Relaxed point defects in Ta2Ge (Pnma)

Each is one defect in a periodic cell, named by the atoms that it adds and removes. Nearby atoms may have rearranged, and its site needn't be the most stable one. Unless it was free, the lattice is the bulk crystal's, which may come from another functional.

One interstitial N atom (Ge16NTa32), relaxed in r2SCAN with the lattice free:
49
Lattice="6.875 7.0011 0.0263 -6.875 7.001 -0.0263 -6.8427 0 8.4713" pbc="T T T"
Ta -4.375 6.129 0.51
Ta 2.502 6.129 0.548
Ta -4.396 9.631 0.516
Ta 2.479 9.627 0.543
Ge -1.659 6.129 1.131
Ge -1.725 2.659 1.223
Ge -1.725 9.598 1.223
Ge -1.726 13.13 1.22
Ta -6.61 7.906 1.347
Ta 0.265 11.353 1.373
Ta 0.325 4.391 1.462
Ta 0.325 7.866 1.462
Ta -3.112 0.913 2.827
Ta -3.192 4.44 2.779
Ta -3.192 7.818 2.779
Ta -3.112 11.345 2.827
Ge -5.359 6.129 2.912
Ge -5.156 9.602 3.013
Ge 1.719 9.657 3.039
Ge 1.799 6.129 3.052
Ta -0.94 2.663 3.72
Ta -7.891 6.129 3.703
Ta -0.822 6.129 3.687
Ta -0.94 9.595 3.72
N -2.87 6.129 3.888
Ta -5.907 4.403 4.767
Ta -5.907 7.854 4.767
Ta 1.05 7.896 4.791
Ta -5.825 11.363 4.764
Ge -8.551 4.355 5.442
Ge -8.551 7.903 5.442
Ge -1.549 4.341 5.571
Ge -1.549 7.916 5.571
Ta -3.688 2.663 5.663
Ta -10.565 6.129 5.652
Ta -3.746 6.129 5.673
Ta -3.688 9.594 5.663
Ta -7.14 6.129 7.033
Ta -7.11 2.652 7.096
Ta -0.229 6.129 7.135
Ta -7.11 9.605 7.096
Ge -5.102 0.885 7.268
Ge -5.122 4.385 7.283
Ge -5.122 7.873 7.283
Ge -5.102 11.372 7.268
Ta -9.323 4.367 7.921
Ta -9.323 7.891 7.921
Ta -2.449 4.372 7.987
Ta -2.449 7.886 7.987
